Relaxed structures: P213 PtAl(100) on Fm-3m TiN(100)

2 cells of PtAl(100) on 5 of TiN(100), with [01-1] along [01-3]; the film is strained by −2.8% and −2.8% in the plane and +3.0% along its normal. The learned potential PET-MAD placed the film on the substrate, for up to three pairs of terminations. DFT then relaxed up to 6 Å on each side of the interface, with the rest of the substrate held and the rest of the film rigid, and the same atoms of each slab alone.

The strained slab of P213 PtAl(100) alone (20 Al and 20 Pt atoms), relaxed in r2SCAN+rVV10:
40
Lattice="2.9929 5.9858 0 -5.9858 2.9929 0 0 0 24" pbc="T T F"
Al -1.414 1.236 6.584
Pt -2.997 3.165 6.616
Pt 1.493 4.662 6.616
Al -2.91 5.725 6.584
Al -0.774 3.89 7.375
Al -2.271 8.38 7.375
Pt 0.83 1.939 7.503
Pt -0.666 6.429 7.503
Al -2.761 2.353 9.014
Al 1.728 3.85 9.014
Pt -2.608 4.895 9.08
Pt 1.881 6.392 9.08
Pt -0.512 3.117 9.97
Al -4.856 4.162 9.979
Al -0.366 5.659 9.979
Pt -2.009 7.607 9.97
Al -1.387 1.223 11.53
Pt -3.018 3.176 11.534
Pt 1.471 4.673 11.534
Al -2.884 5.712 11.53
Pt 0.846 1.972 12.476
Al -0.779 3.919 12.479
Pt -0.65 6.461 12.476
Al -2.275 8.408 12.479
Al -2.768 2.355 14.017
Al 1.721 3.851 14.017
Pt -2.624 4.888 14.017
Pt 1.865 6.385 14.017
Pt -0.509 3.082 14.913
Pt -2.005 7.571 14.913
Al -4.852 4.133 14.999
Al -0.362 5.629 14.999
Pt -3 3.136 16.512
Pt 1.49 4.633 16.512
Al -1.372 1.18 16.602
Al -2.869 5.67 16.602
Pt 0.824 1.946 17.393
Al -0.784 3.922 17.436
Pt -0.673 6.436 17.393
Al -2.281 8.412 17.436
